Relaxed surfaces of Sc6B8NF (P3m1)

Miller indices refer to the conventional cell with roughly a = 3.1 Å, c = 20.2 Å. A slab's termination, or an adsorbate's site, needn't be the most stable one. Unless it was free, the lattice is the bulk crystal's, which may come from another functional.

A (0001) slab (8 B, 1 F, 1 N and 6 Sc atoms), relaxed in r2SCAN with the first 8 atoms held:
16
Lattice="3.1496 0 0 -1.5748 2.7276 0 0 0 32.9035" pbc="T T F"
B 1.575 0.909 12.709
B 0 1.818 12.706
Sc 0 0 14.466
B 1.575 0.909 16.207
B 0 1.818 16.238
Sc 0 0 18.034
N 1.575 0.909 19.327
Sc 0 1.818 20.572
Sc 0 0 7.45
B 1.575 0.909 9.166
B 0 1.818 9.166
Sc 0 0 10.945
B 0 0 22.363
B 1.575 0.909 22.473
Sc 0 1.818 24.096
F 0 0 25.297

A (10-13) slab (40 B, 5 F, 5 N and 30 Sc atoms), relaxed in r2SCAN with the first 39 atoms held:
80
Lattice="3.1496 0 0 1.5748 21.7439 0 0 0 29.478" pbc="T T F"
B 1.575 1.103 11.92
N 3.15 8.261 11.883
Sc 1.575 20.855 12.092
Sc 1.575 6.721 12.239
B 3.15 18.878 12.27
B 3.15 4.715 12.406
F 3.15 14.622 12.504
Sc 1.575 12.964 12.812
B 3.15 11.182 13.07
B 1.575 18.537 13.113
B 1.575 4.344 13.236
Sc 3.15 16.606 13.31
Sc 3.15 2.389 13.423
B 1.575 0.416 13.603
B 1.575 10.74 13.871
Sc 3.15 8.73 14.036
B 3.15 0.076 14.447
N 1.575 7.235 14.41
Sc 3.15 19.829 14.619
Sc 3.15 5.694 14.766
B 1.575 17.851 14.797
B 1.575 3.689 14.933
F 1.575 13.595 15.031
Sc 3.15 11.938 15.339
B 1.575 10.156 15.597
B 3.15 17.511 15.64
B 3.15 3.318 15.763
Sc 1.575 15.58 15.837
Sc 1.575 1.362 15.95
B 1.575 21.133 16.13
B 3.15 9.713 16.398
Sc 1.575 7.703 16.564
N 3.15 6.208 16.937
B 3.15 20.794 16.974
Sc 1.575 18.802 17.146
Sc 1.575 4.668 17.293
B 3.15 16.825 17.324
B 3.15 2.662 17.46
F 3.15 12.569 17.558
F 3.15 16.674 7.458
Sc 1.575 14.971 7.739
B 3.15 13.318 8.17
Sc 3.15 18.66 8.312
B 1.575 12.856 8.852
Sc 3.15 10.823 9.008
N 1.575 9.357 9.336
Sc 1.575 0.13 9.657
Sc 3.15 7.783 9.692
B 1.575 19.912 9.777
F 1.575 15.666 9.89
B 1.575 5.839 10.077
Sc 3.15 14.035 10.352
B 1.575 12.221 10.553
B 3.15 19.582 10.588
B 3.15 5.4 10.659
Sc 1.575 17.625 10.748
Sc 1.575 3.44 10.869
B 3.15 1.407 11.108
B 3.15 11.75 11.337
Sc 1.575 9.772 11.508
Sc 1.575 10.836 17.852
B 1.575 16.49 18.145
B 3.15 9.068 18.167
Sc 3.15 14.532 18.234
B 1.575 2.333 18.258
Sc 3.15 0.346 18.425
B 1.575 8.625 18.738
B 3.15 20.143 18.69
Sc 3.15 6.672 19.115
N 1.575 5.154 19.462
B 1.575 19.849 19.519
Sc 3.15 17.798 19.69
Sc 3.15 3.672 19.778
B 1.575 1.698 19.935
B 1.575 15.714 19.857
B 3.15 15.51 20.281
B 3.15 1.312 20.591
Sc 3.15 21.345 21.078
B 1.575 19.219 21.3
B 3.15 19.057 21.71

A (11-20) slab (56 B, 7 F, 7 N and 42 Sc atoms), relaxed in r2SCAN:
112
Lattice="5.4552 0 0 0 20.1454 0 0 0 24.3487" pbc="T T F"
F 1.082 18.468 6.664
Sc 0.108 0.102 7.259
Sc 1.739 16.563 7.319
Sc 5.453 3.437 7.386
Sc 5.406 6.992 7.395
Sc 5.184 10.535 7.416
Sc 2.024 13.224 7.404
B 1.939 1.624 7.601
B 3.585 1.62 7.587
B 1.902 5.221 7.642
B 3.518 5.231 7.644
B 3.461 8.74 7.642
N 3.611 11.88 7.564
B 3.7 15.11 7.58
B 5.341 15.084 7.594
B 1.85 8.75 7.656
N 0.875 11.9 8.843
F 2.585 17.909 8.94
B 0.917 1.657 9.021
B 4.591 1.681 9.009
Sc 2.735 3.417 9.04
B 0.869 5.209 9.024
B 4.549 5.211 9.025
B 0.82 8.738 9.02
B 4.498 8.779 9.042
Sc 2.635 10.642 8.986
Sc 4.566 13.158 8.958
B 2.7 14.946 9.026
B 0.902 15.077 9.028
Sc 2.793 20.054 9.013
Sc 2.685 6.986 9.09
Sc 4.495 16.728 9.093
Sc 0.006 20.078 10.525
B 1.835 1.629 10.608
B 3.656 1.634 10.608
Sc 0 3.421 10.594
B 1.803 5.205 10.622
B 3.614 5.21 10.624
Sc 5.418 6.989 10.599
B 3.579 8.745 10.621
B 1.77 8.784 10.621
Sc 5.399 10.59 10.59
N 3.603 11.89 10.595
Sc 1.802 13.15 10.585
B 5.443 14.93 10.604
B 3.627 15.056 10.603
Sc 1.813 16.586 10.599
F 0.073 17.969 10.771
B 0.917 1.632 12.174
B 4.575 1.629 12.174
Sc 2.73 3.399 12.174
B 0.879 5.202 12.174
B 4.536 5.199 12.174
Sc 2.688 6.989 12.174
B 0.85 8.761 12.174
B 4.503 8.802 12.174
Sc 2.681 10.602 12.174
N 0.876 11.883 12.174
Sc 4.524 13.137 12.174
B 2.706 14.912 12.174
B 0.899 15.011 12.174
Sc 4.527 16.579 12.174
F 2.675 17.982 12.174
Sc 2.755 20.085 12.174
F 0.073 17.969 13.578
B 1.835 1.629 13.741
B 3.656 1.634 13.741
B 1.803 5.205 13.726
B 3.614 5.21 13.725
Sc 5.418 6.989 13.75
B 3.579 8.745 13.728
B 1.77 8.784 13.728
B 5.443 14.93 13.744
B 3.627 15.056 13.746
Sc 1.813 16.586 13.75
Sc 0 3.421 13.755
Sc 5.399 10.59 13.759
N 3.603 11.89 13.754
Sc 1.802 13.15 13.763
Sc 0.006 20.078 13.824
B 0.917 1.657 15.328
B 4.591 1.681 15.34
Sc 2.735 3.417 15.309
B 0.869 5.209 15.325
B 4.549 5.211 15.324
Sc 2.685 6.986 15.259
B 0.82 8.738 15.329
B 4.498 8.779 15.307
B 2.7 14.946 15.323
B 0.902 15.077 15.321
Sc 4.495 16.728 15.256
Sc 2.793 20.054 15.336
Sc 2.635 10.642 15.363
Sc 4.566 13.158 15.39
F 2.585 17.909 15.408
N 0.875 11.9 15.506
B 1.939 1.624 16.747
B 1.902 5.221 16.706
B 3.518 5.231 16.705
B 3.461 8.74 16.707
B 1.85 8.75 16.693
B 3.585 1.62 16.762
N 3.611 11.88 16.785
B 3.7 15.11 16.769
B 5.341 15.084 16.755
Sc 5.184 10.535 16.933
Sc 2.024 13.224 16.945
Sc 5.453 3.437 16.963
Sc 5.406 6.992 16.954
Sc 1.739 16.563 17.03
Sc 0.108 0.102 17.09
F 1.082 18.468 17.685

A (01-13) slab (40 B, 5 F, 5 N and 30 Sc atoms), relaxed in r2SCAN with the first 32 atoms held:
80
Lattice="3.1496 0 0 -1.5748 21.7439 0 0 0 28.6066" pbc="T T F"
B 0 17.925 11.943
B 0 7.604 12.21
N 1.575 14.762 12.246
Sc 1.575 19.807 12.16
Sc 1.575 9.574 12.391
Sc 0 2.047 12.504
B 0 11.558 12.566
B 1.575 3.977 12.702
F 0 0.063 13.31
B 1.575 11.872 13.42
B 0 4.321 13.543
Sc 1.575 16.6 13.463
Sc 0 13.906 13.575
B 0 18.709 13.587
Sc 1.575 6.297 13.722
B 0 8.285 13.896
B 1.575 18.951 14.47
B 1.575 8.63 14.737
Sc 0 20.834 14.687
N 0 15.788 14.773
Sc 0 10.601 14.918
Sc 1.575 3.074 15.031
B 1.575 12.585 15.093
B 0 5.003 15.229
F 1.575 1.09 15.837
B 0 12.898 15.947
Sc 0 17.626 15.99
B 1.575 5.347 16.07
Sc 1.575 14.933 16.102
B 1.575 19.736 16.114
Sc 0 7.323 16.249
B 1.575 9.312 16.423
Sc 0 0.212 7.287
B 1.575 1.736 7.919
F 1.575 20.137 8.379
Sc 1.575 14.668 8.453
B 0 2.178 8.592
Sc 1.575 4.242 8.633
B 0 16.506 8.706
B 0 6.084 9.051
B 1.575 16.909 9.365
Sc 0 18.799 9.534
B 1.575 6.514 9.673
N 0 13.814 9.673
Sc 0 8.534 9.801
Sc 1.575 1.025 10.121
B 0 2.951 10.205
B 1.575 10.359 10.214
F 0 20.731 10.747
B 0 10.782 10.861
Sc 1.575 12.835 10.901
B 1.575 3.313 11.028
Sc 0 15.591 10.99
B 1.575 17.739 11.041
Sc 0 5.253 11.243
B 1.575 7.287 11.372
B 0 20.015 17.01
Sc 0 0.211 17.051
B 0 9.622 17.253
N 1.575 16.864 17.314
Sc 1.575 11.645 17.39
B 0 13.606 17.622
Sc 0 4.204 17.767
B 1.575 6.098 17.789
B 0 6.539 18.426
B 1.575 13.884 18.46
Sc 0 15.988 18.562
B 0 20.908 18.586
Sc 1.575 18.77 18.672
Sc 1.575 8.373 18.835
B 0 10.374 18.955
B 1.575 21.402 19.268
Sc 1.575 1.328 19.637
F 0 2.956 19.559
B 1.575 10.798 19.58
N 0 17.777 19.891
Sc 0 12.626 20.003
B 1.575 14.642 20.14
B 0 15.029 20.802
Sc 1.575 16.871 21.095

A (11-23) slab (56 B, 7 F, 7 N and 42 Sc atoms), relaxed in r2SCAN with the first 42 atoms held:
112
Lattice="5.4552 0 0 2.7276 20.6919 0 0 0 25.7652" pbc="T T F"
Sc 7.274 15.421 10.896
Sc 5.455 1.943 10.97
Sc 2.728 9.22 11.059
F 5.455 16.803 11.22
B 1.818 3.673 11.376
B 3.637 3.676 11.377
N 6.364 10.479 11.354
Sc 4.546 11.691 11.639
Sc 5.455 18.888 11.709
Sc 5.455 5.387 11.778
B 2.728 13.443 12.05
B 6.364 13.548 12.074
B 3.637 20.558 12.101
B 7.274 20.556 12.1
B 1.818 7.112 12.182
B 3.637 7.082 12.175
Sc 4.546 15.062 12.429
Sc 2.728 1.583 12.503
Sc 5.455 8.86 12.592
F 2.728 16.444 12.753
B 0.909 3.316 12.91
B 4.546 3.313 12.909
N 3.637 10.119 12.888
Sc 1.818 11.331 13.172
Sc 2.728 18.529 13.242
Sc 2.728 5.027 13.311
B 5.455 13.083 13.583
B 3.637 13.189 13.607
B 4.546 20.197 13.633
B 6.364 20.199 13.634
B 0.909 6.722 13.709
B 4.546 6.753 13.716
Sc 5.455 1.223 14.036
Sc 7.274 14.702 13.962
Sc 2.728 8.501 14.126
F 5.455 16.084 14.286
B 1.818 2.954 14.442
B 3.637 2.957 14.443
N 6.364 9.76 14.421
Sc 4.546 10.972 14.705
Sc 5.455 4.668 14.844
Sc 5.455 18.169 14.775
F 6.472 18.15 7.649
B 3.738 14.571 7.744
B 5.291 14.698 7.714
Sc 7.167 16.108 7.757
Sc 5.463 2.671 7.954
Sc 2.543 9.831 8.053
N 6.367 11.046 8.37
B 1.92 4.293 8.459
B 3.539 4.297 8.46
Sc 4.722 12.453 8.528
Sc 5.556 19.896 8.477
Sc 5.446 6.171 8.638
B 2.69 14.222 9.005
B 6.364 14.338 9.038
B 0.877 0.633 9.119
B 4.618 0.64 9.132
B 3.566 7.843 9.219
B 1.868 7.888 9.244
Sc 2.733 2.244 9.436
Sc 5.42 9.551 9.503
Sc 4.486 15.945 9.481
F 2.604 17.173 9.635
N 3.619 10.857 9.657
B 0.888 4.035 9.831
B 4.568 4.03 9.831
Sc 1.832 12.062 10.023
Sc 2.761 19.277 10.124
Sc 2.72 5.774 10.227
B 5.446 13.791 10.51
B 3.638 13.924 10.541
B 1.825 0.234 10.572
B 3.648 0.21 10.575
B 4.542 7.449 10.646
B 6.355 7.414 10.64
B 2.736 12.731 15.113
B 6.364 12.851 15.128
B 1.816 6.415 15.233
B 3.621 6.365 15.233
B 3.635 19.837 15.163
B 7.281 19.838 15.16
Sc 4.547 14.343 15.535
Sc 2.728 0.812 15.565
Sc 5.428 8.161 15.73
B 0.886 2.592 15.986
B 4.566 2.593 15.988
F 2.739 15.585 16.008
N 3.649 9.402 16.116
Sc 1.837 10.661 16.247
Sc 2.736 17.719 16.16
Sc 2.72 4.293 16.309
B 5.389 12.344 16.551
B 3.671 12.422 16.582
B 6.363 19.374 16.644
B 4.568 19.369 16.654
B 0.865 5.967 16.767
B 4.547 6.001 16.768
Sc 7.182 13.79 17.107
Sc 5.462 0.502 17.246
Sc 2.523 7.833 17.227
B 1.922 2.26 17.324
B 3.531 2.256 17.321
N 6.336 9.206 17.397
F 5.962 15.578 17.626
Sc 4.715 10.385 17.717
Sc 5.451 3.985 17.941
B 3.515 18.976 17.949
B 7.416 18.99 17.949
B 1.917 5.689 18.043
B 3.466 5.799 18.014
Sc 5.509 17.686 18.016

A (11-22) slab (56 B, 7 F, 7 N and 42 Sc atoms), relaxed in r2SCAN with the first 45 atoms held:
112
Lattice="5.4552 0 0 0 20.3901 0 0 0 26.3997" pbc="T T F"
B 0.909 7.917 11.165
B 4.546 7.947 11.17
Sc 2.728 9.721 11.448
Sc 0 19.411 11.369
B 1.818 0.714 11.633
B 3.637 0.716 11.634
N 0.909 10.999 11.647
Sc 4.546 12.229 11.84
Sc 0 2.458 11.906
B 2.728 14.007 12.118
B 0.909 14.114 12.134
B 1.818 4.214 12.18
B 3.637 4.217 12.181
Sc 4.546 15.649 12.374
Sc 0 5.953 12.452
F 2.728 17.052 12.594
B 1.818 7.704 12.726
B 3.637 7.673 12.721
Sc 2.728 19.168 12.925
Sc 0 9.478 13.004
B 0.909 0.473 13.19
B 4.546 0.471 13.189
N 3.637 10.755 13.203
Sc 1.818 11.985 13.396
Sc 2.728 2.215 13.462
B 0.909 3.973 13.737
B 4.546 3.97 13.736
B 0 13.764 13.674
B 3.637 13.87 13.69
Sc 1.818 15.406 13.93
Sc 2.728 5.71 14.008
F 0 16.809 14.15
B 0.909 7.43 14.277
B 4.546 7.461 14.282
Sc 0 18.925 14.48
Sc 2.728 9.235 14.559
B 1.818 0.227 14.745
B 3.637 0.229 14.745
N 0.909 10.512 14.759
Sc 0 1.971 15.018
Sc 4.546 11.742 14.951
B 2.728 13.52 15.229
B 0.909 13.627 15.246
B 1.818 3.727 15.292
B 3.637 3.73 15.293
F 1.043 18.341 7.296
Sc 1.722 16.354 7.639
B 5.297 14.965 7.729
B 3.748 14.85 7.768
Sc 0.104 20.06 8.125
Sc 2.545 10.12 8.402
N 0.915 11.357 8.629
B 1.934 1.122 8.67
B 3.581 1.122 8.654
Sc 0.005 2.958 8.727
Sc 4.727 12.778 8.682
B 2.697 14.573 9.037
B 0.919 14.693 9.062
B 1.926 4.69 9.243
B 3.536 4.7 9.243
Sc 5.451 6.531 9.256
Sc 4.515 16.356 9.409
F 2.598 17.524 9.416
B 3.571 8.222 9.718
B 1.871 8.271 9.736
Sc 2.785 19.616 9.821
Sc 5.423 9.949 9.869
N 3.621 11.26 9.924
B 0.907 0.955 10.082
B 4.586 0.978 10.072
Sc 1.836 12.49 10.203
Sc 2.74 2.698 10.349
B 0.888 4.468 10.601
B 4.571 4.466 10.601
B 5.452 14.25 10.565
B 3.641 14.387 10.58
Sc 1.825 15.922 10.827
Sc 2.722 6.25 10.905
F 0.079 17.272 11.253
Sc 4.526 15.188 15.495
Sc 5.449 5.472 15.58
B 1.814 7.239 15.822
B 3.619 7.189 15.826
F 2.685 16.462 15.795
Sc 2.773 18.617 16.008
Sc 5.426 9.019 16.192
B 0.905 20.364 16.293
B 4.583 20.38 16.307
N 3.649 10.289 16.478
Sc 1.836 11.554 16.516
Sc 2.737 1.705 16.572
B 3.671 13.342 16.713
B 5.386 13.269 16.694
B 0.889 3.472 16.863
B 4.566 3.476 16.866
Sc 2.719 5.209 17.057
Sc 1.744 14.758 17.171
B 0.862 6.911 17.39
B 4.546 6.946 17.389
Sc 2.521 8.805 17.704
B 1.932 20.077 17.688
B 3.578 20.073 17.7
N 0.878 10.191 17.77
Sc 0.098 18.551 17.757
F 0.909 16.576 17.942
Sc 4.713 11.393 18.005
Sc 0.004 1.459 18.198
B 1.92 3.262 18.236
B 3.536 3.261 18.232
B 3.464 6.839 18.644
Sc 5.45 5.005 18.714
B 1.915 6.73 18.68

A (11-21) slab (56 B, 7 F, 7 N and 42 Sc atoms), relaxed in r2SCAN with the first 42 atoms held:
112
Lattice="5.4552 0 0 2.7276 20.2068 0 0 0 25.75" pbc="T T F"
B 5.455 14.625 10.928
B 3.637 14.733 10.936
Sc 7.274 16.282 11.058
F 5.455 17.697 11.168
Sc 5.455 19.833 11.335
B 0.909 1.336 11.469
B 4.546 1.334 11.469
Sc 2.728 3.094 11.606
B 0.909 4.868 11.745
B 4.546 4.865 11.745
Sc 2.728 6.62 11.882
B 4.546 8.387 12.02
B 6.364 8.357 12.018
Sc 2.728 10.178 12.16
N 6.364 11.467 12.261
Sc 4.546 12.708 12.358
B 2.728 14.502 12.498
B 6.364 14.61 12.506
Sc 4.546 16.16 12.628
F 2.728 17.575 12.738
Sc 2.728 19.71 12.905
B 1.818 1.211 13.039
B 3.637 1.213 13.039
Sc 5.455 2.971 13.176
B 1.818 4.743 13.315
B 3.637 4.746 13.315
Sc 5.455 6.498 13.452
B 3.637 8.234 13.588
B 1.818 8.265 13.59
Sc 5.455 10.055 13.73
N 3.637 11.344 13.831
Sc 1.818 12.585 13.928
B 5.455 14.379 14.068
B 3.637 14.487 14.076
Sc 7.274 16.037 14.198
F 5.455 17.452 14.308
Sc 5.455 19.587 14.475
B 0.909 1.091 14.609
B 4.546 1.089 14.609
Sc 2.728 2.848 14.746
B 0.909 4.623 14.885
B 4.546 4.62 14.885
F 6.467 18.447 7.387
Sc 5.264 10.453 7.538
N 3.613 11.701 7.636
Sc 2.032 13.121 7.611
Sc 7.202 16.479 7.78
B 3.709 15.003 7.914
B 5.356 14.98 7.926
Sc 2.83 0.051 8.039
Sc 2.731 3.344 8.399
B 0.851 1.509 8.465
B 4.66 1.514 8.479
Sc 2.718 6.951 8.66
B 0.805 5.128 8.781
B 4.652 5.119 8.779
N 6.357 11.748 8.943
B 4.586 8.736 9.014
B 6.285 8.695 9.001
Sc 2.681 10.402 9.003
Sc 4.572 12.972 9.14
B 2.712 14.748 9.351
B 6.368 14.886 9.369
Sc 4.501 16.494 9.541
F 2.634 17.745 9.507
Sc 2.772 19.906 9.77
B 1.855 1.473 9.894
B 3.634 1.452 9.904
Sc 5.466 3.213 10.034
B 3.614 4.996 10.149
B 1.841 4.995 10.15
Sc 5.443 6.8 10.319
B 1.809 8.503 10.458
B 3.618 8.462 10.456
Sc 5.427 10.337 10.628
N 3.615 11.593 10.684
Sc 1.824 12.854 10.765
Sc 2.721 6.38 15.035
B 4.54 8.15 15.14
B 6.343 8.108 15.15
Sc 2.686 9.968 15.361
N 6.372 11.259 15.549
Sc 4.579 12.5 15.545
B 2.709 14.283 15.638
B 6.37 14.41 15.645
Sc 4.499 16.038 15.715
F 2.618 17.255 15.935
Sc 2.773 19.416 16.033
B 1.855 0.979 16.187
B 3.632 0.958 16.173
Sc 5.465 2.709 16.311
B 1.838 4.491 16.472
B 3.617 4.485 16.471
Sc 5.447 6.224 16.526
B 3.591 7.943 16.731
B 1.817 7.979 16.729
N 3.596 11.139 16.83
Sc 5.251 9.855 16.909
Sc 2.038 12.431 17.129
B 3.71 14.324 17.091
B 5.351 14.3 17.076
Sc 7.203 15.752 17.455
B 0.849 0.79 17.598
B 4.658 0.797 17.587
Sc 5.556 19.485 17.794
B 0.809 4.381 17.852
B 4.648 4.38 17.855
Sc 2.73 2.592 17.962
B 4.644 7.859 18.026
B 6.194 7.956 17.989
Sc 2.72 6.156 18.203
F 6.497 17.624 18.175

A (11-24) slab (56 B, 7 F, 7 N and 42 Sc atoms), relaxed in r2SCAN with the first 47 atoms held:
112
Lattice="5.4552 0 0 0 21.1072 0 0 0 25.989" pbc="T T F"
Sc 1.818 14.883 10.952
B 0.909 20.389 11.024
B 4.546 20.387 11.023
Sc 0 4.811 11.103
N 0.909 9.92 11.05
Sc 4.546 11.108 11.422
F 0 16.238 11.376
Sc 2.728 0.964 11.55
B 1.818 6.502 11.632
B 3.637 6.473 11.622
B 2.728 12.826 11.959
B 0.909 12.929 11.991
Sc 0 18.282 12.015
B 0.909 2.663 12.081
B 4.546 2.661 12.08
Sc 0 8.216 12.168
Sc 4.546 14.413 12.455
B 1.818 19.917 12.526
B 3.637 19.919 12.527
Sc 2.728 4.341 12.606
N 3.637 9.45 12.553
Sc 1.818 10.638 12.925
F 2.728 15.768 12.879
Sc 0 0.494 13.053
B 0.909 6.003 13.125
B 4.546 6.032 13.135
B 0 12.356 13.462
B 3.637 12.459 13.494
Sc 2.728 17.812 13.518
B 1.818 2.191 13.583
B 3.637 2.193 13.584
Sc 2.728 7.746 13.671
Sc 1.818 13.943 13.958
B 0.909 19.449 14.03
B 4.546 19.447 14.029
Sc 0 3.871 14.109
N 0.909 8.98 14.056
Sc 4.546 10.168 14.428
F 0 15.298 14.382
Sc 2.728 0.024 14.556
B 3.637 5.533 14.629
B 1.818 5.562 14.638
B 2.728 11.886 14.965
B 0.909 11.989 14.997
Sc 0 17.342 15.021
B 0.909 1.723 15.087
B 4.546 1.721 15.086
Sc 2.537 9.51 7.721
B 3.737 14.26 7.745
B 5.29 14.39 7.725
Sc 1.71 15.799 7.879
F 1.006 17.848 7.934
Sc 5.443 5.801 8.141
N 0.907 10.686 8.116
Sc 4.72 12.094 8.376
Sc 2.734 1.991 8.585
B 1.865 7.448 8.749
B 3.555 7.398 8.729
Sc 0.094 19.555 8.866
B 2.69 13.82 8.978
B 0.908 13.934 9.02
Sc 5.411 9.121 9.144
B 0.842 3.636 9.163
B 4.604 3.629 9.165
N 3.61 10.408 9.378
Sc 2.714 5.25 9.579
Sc 4.486 15.503 9.577
B 1.887 20.934 9.605
B 3.596 20.924 9.591
Sc 1.829 11.594 9.839
F 2.609 16.726 9.817
Sc 0 1.45 10.024
B 0.898 6.905 10.124
B 4.534 6.944 10.135
B 5.446 13.281 10.449
Sc 2.752 18.8 10.449
B 3.638 13.412 10.49
B 1.82 3.114 10.573
B 3.633 3.114 10.575
Sc 2.7 8.683 10.69
Sc 5.434 7.291 15.251
Sc 4.544 13.463 15.496
B 1.828 18.976 15.524
B 3.633 18.974 15.528
Sc 2.722 3.344 15.578
N 3.654 8.504 15.72
Sc 1.838 9.747 15.946
Sc 0.001 20.569 16.022
B 0.873 5.031 16.115
B 4.555 5.067 16.115
F 2.754 14.675 16.073
B 5.388 11.401 16.377
B 3.669 11.476 16.41
Sc 2.734 16.793 16.385
B 1.837 1.192 16.579
B 3.619 1.192 16.577
Sc 2.529 6.863 16.708
N 0.882 8.214 16.986
Sc 1.73 12.808 17.034
B 0.911 18.401 16.967
B 4.567 18.392 16.977
Sc 5.446 3.025 17.205
B 3.471 4.782 17.345
B 1.937 4.675 17.358
Sc 4.715 9.362 17.394
F 0.533 14.578 17.693
Sc 2.734 20.204 17.669
B 0.768 0.84 17.785
B 4.685 0.838 17.788
Sc 0.059 16.648 18.246
B 3.517 17.938 18.253
B 1.963 17.959 18.252

A (11-24) slab (56 B, 7 F, 7 N and 42 Sc atoms), relaxed in r2SCAN with the first 43 atoms held:
112
Lattice="5.4552 0 0 0 21.1072 0 0 0 25.2929" pbc="T T F"
B 0 14.236 10.865
B 3.637 14.339 10.897
Sc 2.728 19.692 10.921
B 1.818 4.07 10.986
B 3.637 4.073 10.987
Sc 2.728 9.626 11.074
B 0.909 0.222 11.433
B 4.546 0.22 11.432
Sc 1.818 15.823 11.361
Sc 0 5.751 11.512
N 0.909 10.86 11.459
Sc 4.546 12.048 11.831
F 0 17.177 11.785
Sc 2.728 1.904 11.959
B 1.818 7.442 12.041
B 3.637 7.413 12.031
B 2.728 13.766 12.368
B 0.909 13.869 12.4
Sc 0 19.222 12.424
B 0.909 3.603 12.49
B 4.546 3.601 12.489
Sc 0 9.156 12.577
Sc 4.546 15.353 12.864
B 1.818 20.857 12.935
B 3.637 20.859 12.936
Sc 2.728 5.281 13.015
N 3.637 10.39 12.962
Sc 1.818 11.578 13.334
F 2.728 16.707 13.288
Sc 0 1.434 13.462
B 0.909 6.943 13.534
B 4.546 6.972 13.544
B 0 13.296 13.871
B 3.637 13.399 13.903
Sc 2.728 18.752 13.927
B 1.818 3.131 13.992
B 3.637 3.133 13.993
Sc 2.728 8.686 14.08
Sc 1.818 14.883 14.367
B 0.909 20.389 14.439
B 4.546 20.387 14.438
Sc 0 4.811 14.518
N 0.909 9.92 14.465
Sc 0 3.292 7.512
B 0.735 8.756 7.817
B 4.648 8.753 7.819
Sc 2.747 21.1 7.804
Sc 2.495 10.511 8.042
B 1.92 4.859 8.133
B 3.53 4.861 8.137
B 5.315 15.242 8.092
B 3.763 15.144 8.157
Sc 1.704 16.615 8.155
Sc 5.45 6.591 8.399
B 0.855 1.217 8.549
B 4.607 1.222 8.552
N 0.954 11.745 8.576
Sc 4.733 13.023 8.794
Sc 2.729 2.793 8.989
B 3.586 8.37 9.012
B 1.8 8.407 9.058
F 0.428 18.097 9.109
B 0.917 14.847 9.424
B 2.702 14.779 9.393
Sc 0.011 20.169 9.372
B 0.89 4.516 9.489
B 4.562 4.513 9.488
Sc 5.414 10.173 9.591
N 3.613 11.349 9.817
B 1.816 0.678 9.946
Sc 4.541 16.472 9.893
B 3.648 0.686 9.952
Sc 2.721 6.231 9.987
Sc 1.852 12.551 10.274
Sc 0.004 2.394 10.501
B 0.89 7.866 10.53
B 4.543 7.898 10.539
F 2.78 17.63 10.682
Sc 4.564 11.089 14.809
F 0.025 16.171 14.818
Sc 2.725 0.936 14.98
B 1.808 6.546 15.037
B 3.622 6.492 15.041
Sc 5.452 18.242 15.288
B 0.91 12.911 15.377
B 2.741 12.852 15.381
B 0.884 2.672 15.501
B 4.563 2.669 15.498
Sc 5.421 8.179 15.636
B 1.832 19.821 15.888
B 3.622 19.819 15.885
Sc 2.713 4.437 16.041
Sc 4.588 14.411 15.99
N 3.644 9.373 16.131
B 0.817 5.966 16.432
B 4.581 5.974 16.43
Sc 1.849 10.613 16.351
F 3.002 16.006 16.415
Sc 5.45 0.502 16.593
B 5.393 12.258 16.744
B 1.922 2.308 16.839
B 3.523 2.309 16.835
B 3.681 12.362 16.801
Sc 2.506 7.662 17.101
Sc 2.736 18.072 17.151
B 0.772 19.37 17.161
B 4.675 19.358 17.173
N 0.926 9.069 17.417
Sc 5.445 3.923 17.466
Sc 1.681 13.581 17.462
F 0.441 15.21 17.551
Sc 4.72 10.239 17.767
